Relaxed point defects in Ni7PdSi8 (P-1)

Each is one defect in a periodic cell, named by the atoms that it adds and removes. Nearby atoms may have rearranged, and its site needn't be the most stable one. Unless it was free, the lattice is the bulk crystal's, which may come from another functional.

Fe in place of one Pd atom (FeNi28Pd3Si32), relaxed in PBEsol:
64
Lattice="-4.1118 3.7916 6.7338 4.1259 -3.7853 6.7364 6.9807 7.6233 0.0009" pbc="T T T"
Si 3.672 4.834 0.844
Si 0.272 0.943 0.884
Ni 0.958 2.576 2.526
Si 3.215 2.823 2.526
Ni 4.414 6.421 2.539
Ni 5.653 8.748 2.54
Ni 2.191 4.986 2.58
Si 6.704 6.656 2.57
Ni 1.304 -1.159 4.209
Si 4.757 0.445 4.155
Si 0.291 1.016 4.211
Ni 2.544 1.243 4.195
Ni 4.808 2.689 4.196
Si 0.656 4.17 4.202
Si 8.259 4.191 4.209
Si 3.797 4.862 4.239
Ni 6.055 5.033 4.185
Si 4.15 7.946 4.243
Si 2.751 -0.379 5.834
Si 2.292 7.189 5.845
Pd 5.087 -1.203 5.889
Ni 6.301 1.211 5.862
Ni 0.933 2.607 5.875
Ni 8.534 2.638 5.877
Si 3.225 2.851 5.854
Si -1.297 3.439 5.887
Si 6.305 3.49 5.891
Ni 2.163 4.94 5.885
Ni 9.778 4.967 5.885
Fe 4.439 6.396 5.88
Si 6.668 6.602 5.89
Ni 5.679 8.786 5.861
Si 3.783 4.876 7.541
Si 4.243 7.918 7.542
Ni 1.299 -1.167 7.571
Si 4.884 0.432 7.645
Si 0.191 1.022 7.58
Pd 2.539 1.236 7.598
Ni -2.786 2.622 7.579
Ni 4.821 2.704 7.588
Si 0.669 4.16 7.584
Si 8.269 4.189 7.578
Ni -1.55 4.993 7.6
Ni 6.051 5.032 7.595
Ni 0.695 6.434 7.597
Pd 1.906 8.825 7.57
Si 2.86 -0.421 9.314
Ni 0.937 2.609 9.291
Si 3.233 2.885 9.309
Si -1.287 3.423 9.267
Si 6.337 3.483 9.269
Ni 2.2 4.969 9.257
Ni 4.451 6.393 9.283
Si 6.709 6.6 9.256
Si 2.244 7.209 9.31
Ni 5.65 8.766 9.278
Ni 1.319 -1.18 10.933
Si 0.296 0.948 10.884
Ni 2.58 1.214 10.914
Ni 4.843 2.675 10.941
Si 3.795 4.834 10.955
Ni 6.052 5.043 10.959
Si 3.323 2.799 12.63
Si 6.723 6.666 12.589
